Relaxed structures from a DFT study of gaseous MgMe2; name: dimethylmagnesium

They can include metastable forms and fragments. An ion may have rearranged or come apart. Learned potentials proposed many of the starting structures.

The neutral form of MgMe2 (2 C, 6 H and 1 Mg atoms, singlet), relaxed in ωB97X-D3(BJ):
9
pbc="F F F"
Mg 0 0 0
C 1.548 0.895 -1.073
H 1.417 0.785 -2.156
H 1.621 1.97 -0.872
H 2.524 0.461 -0.828
C -1.548 -0.895 1.073
H -1.826 -0.312 1.958
H -1.279 -1.897 1.427
H -2.457 -1.007 0.471

The cation of MgMe2 (2 C, 6 H and 1 Mg atoms, charge +1, doublet), relaxed in ωB97X-D3(BJ):
9
pbc="F F F"
Mg -0.006 -0.008 0.018
C 1.632 0.949 -1.123
H 1.261 0.868 -2.143
H 1.641 1.95 -0.694
H 2.477 0.312 -0.869
C -1.592 -0.926 1.095
H -1.856 -0.212 1.874
H -1.173 -1.854 1.481
H -2.382 -1.079 0.361

The anion of MgMe2 (2 C, 6 H and 1 Mg atoms, charge -1, doublet), relaxed in ωB97X-D3(BJ):
9
pbc="F F F"
Mg 0.615 -0.674 0.328
C 1.452 0.815 -0.969
H 0.964 0.787 -1.955
H 1.282 1.823 -0.561
H 2.53 0.71 -1.138
C -1.417 -0.853 0.987
H -1.707 0.021 1.59
H -1.617 -1.745 1.593
H -2.102 -0.883 0.125
